Relaxed surfaces of AgCu2Se2 (P-421m)

Miller indices refer to the conventional cell with roughly a = 6.8 Å, c = 4.0 Å. A slab's termination, or an adsorbate's site, needn't be the most stable one. Unless it was free, the lattice is the bulk crystal's, which may come from another functional.

A (001) slab with H added as an adsorbate (6 Ag, 12 Cu, 1 H and 12 Se atoms), relaxed in r2SCAN with the first 16 atoms held:
31
Lattice="6.8236 0 0 0 6.8236 0 0 0 24.8151" pbc="T T F"
Se 1.338 2.073 5.855
Se 5.485 4.75 5.855
Cu 5.945 2.534 6.735
Cu 0.878 4.29 6.735
Ag 0 0 6.859
Ag 3.412 3.412 6.859
Cu 2.251 1.161 7.915
Cu 4.573 5.662 7.915
Se 4.715 1.303 8.308
Se 2.109 5.521 8.308
Se 1.406 2.006 10.021
Se 5.418 4.818 10.021
Cu 5.806 2.394 10.186
Cu 1.018 4.43 10.186
Ag 0 0 11.158
Ag 3.412 3.412 11.158
Cu 2.386 1.009 12.116
Cu 4.421 5.798 12.116
Se 4.794 1.382 12.273
Se 2 5.412 12.345
Se 1.215 2.106 13.96
Se 5.518 4.627 13.96
Cu 1.144 4.556 14.429
Cu 5.467 2.056 14.496
Cu 2.951 1.381 15.243
Cu 4.793 6.363 15.243
Ag 0.497 0.198 15.599
Ag 3.609 3.909 15.599
Se 4.733 1.321 16.685
Se 1.639 5.051 16.847
H 0.617 4.028 17.14

A (001) slab with H added as an adsorbate (6 Ag, 12 Cu, 1 H and 12 Se atoms), relaxed in r2SCAN with the first 16 atoms held:
31
Lattice="6.8236 0 0 0 6.8236 0 0 0 24.8151" pbc="T T F"
Se 1.338 2.073 5.855
Se 5.485 4.75 5.855
Cu 5.945 2.534 6.735
Cu 0.878 4.29 6.735
Ag 0 0 6.859
Ag 3.412 3.412 6.859
Cu 2.251 1.161 7.915
Cu 4.573 5.662 7.915
Se 4.715 1.303 8.308
Se 2.109 5.521 8.308
Se 1.406 2.006 10.021
Se 5.418 4.818 10.021
Cu 5.806 2.394 10.186
Cu 1.018 4.43 10.186
Ag 0 0 11.158
Ag 3.412 3.412 11.158
Cu 2.433 0.993 12.091
Cu 4.405 5.845 12.091
Se 4.84 1.428 12.321
Se 1.981 5.393 12.3
Cu 0.779 4.19 13.922
Se 1.369 1.924 14.082
Se 5.336 4.781 14.082
Cu 5.711 2.299 14.429
Ag 3.31 3.43 15.411
Ag 0.019 6.722 15.411
Cu 2.573 0.909 15.814
Cu 4.321 5.985 15.814
Se 4.845 1.434 16.539
Se 2.108 5.52 16.791
H 2.504 5.916 18.16

A (001) slab (6 Ag, 12 Cu and 12 Se atoms), relaxed in r2SCAN with the first 16 atoms held:
30
Lattice="6.8236 0 0 0 6.8236 0 0 0 24.8151" pbc="T T F"
Se 1.338 2.073 5.855
Se 5.485 4.75 5.855
Cu 5.945 2.534 6.735
Cu 0.878 4.29 6.735
Ag 0 0 6.859
Ag 3.412 3.412 6.859
Cu 2.251 1.161 7.915
Cu 4.573 5.662 7.915
Se 4.715 1.303 8.308
Se 2.109 5.521 8.308
Se 1.406 2.006 10.021
Se 5.418 4.818 10.021
Cu 5.806 2.394 10.186
Cu 1.018 4.43 10.186
Ag 0 0 11.158
Ag 3.412 3.412 11.158
Cu 2.38 0.998 12.121
Cu 4.409 5.792 12.121
Se 4.804 1.392 12.276
Se 1.991 5.403 12.343
Se 1.289 2.144 13.956
Se 5.555 4.701 13.956
Cu 5.545 2.134 14.456
Cu 1.154 4.566 14.46
Cu 3.035 1.47 15.294
Cu 4.882 6.447 15.294
Ag 0.602 0.344 15.73
Ag 3.756 4.014 15.73
Se 4.885 1.473 16.675
Se 1.671 5.083 16.675

A (001) slab with CO added as an adsorbate (6 Ag, 1 C, 12 Cu, 1 O and 12 Se atoms), relaxed in r2SCAN with the first 16 atoms held:
32
Lattice="6.8236 0 0 0 6.8236 0 0 0 24.8151" pbc="T T F"
Se 1.338 2.073 5.855
Se 5.485 4.75 5.855
Cu 5.945 2.534 6.735
Cu 0.878 4.29 6.735
Ag 0 0 6.859
Ag 3.412 3.412 6.859
Cu 2.251 1.161 7.915
Cu 4.573 5.662 7.915
Se 4.715 1.303 8.308
Se 2.109 5.521 8.308
Se 1.406 2.006 10.021
Se 5.418 4.818 10.021
Cu 5.806 2.394 10.186
Cu 1.018 4.43 10.186
Ag 0 0 11.158
Ag 3.412 3.412 11.158
Cu 2.426 0.988 12.09
Cu 4.411 5.823 12.139
Se 4.846 1.428 12.299
Se 1.983 5.392 12.3
Se 1.382 2.036 13.999
Se 5.376 4.858 14.143
Cu 5.768 2.436 14.318
Cu 0.979 4.471 14.319
Ag 6.816 0.122 15.343
Ag 3.294 3.422 15.362
Cu 2.697 0.719 15.565
Cu 4.407 5.823 16.283
Se 4.794 1.51 16.391
Se 1.892 5.451 16.395
C 5.117 5.107 17.823
O 5.548 4.673 18.776

A (001) slab (6 Ag, 12 Cu and 12 Se atoms), relaxed in r2SCAN with the first 16 atoms held:
30
Lattice="6.8236 0 0 0 6.8236 0 0 0 24.8151" pbc="T T F"
Se 1.338 2.073 5.855
Se 5.485 4.75 5.855
Cu 5.945 2.534 6.735
Cu 0.878 4.29 6.735
Ag 0 0 6.859
Ag 3.412 3.412 6.859
Cu 2.251 1.161 7.915
Cu 4.573 5.662 7.915
Se 4.715 1.303 8.308
Se 2.109 5.521 8.308
Se 1.406 2.006 10.021
Se 5.418 4.818 10.021
Cu 5.806 2.394 10.186
Cu 1.018 4.43 10.186
Ag 0 0 11.158
Ag 3.412 3.412 11.158
Cu 2.398 1.014 12.122
Cu 4.429 5.806 12.121
Se 4.82 1.409 12.298
Se 2.002 5.415 12.299
Se 1.304 2.108 14
Se 5.512 4.723 14.003
Cu 5.657 2.264 14.401
Cu 1.147 4.577 14.401
Ag 6.816 0.009 15.432
Ag 3.403 3.419 15.434
Cu 2.53 0.882 15.577
Cu 4.293 5.94 15.605
Se 4.746 1.341 16.46
Se 2.068 5.49 16.461
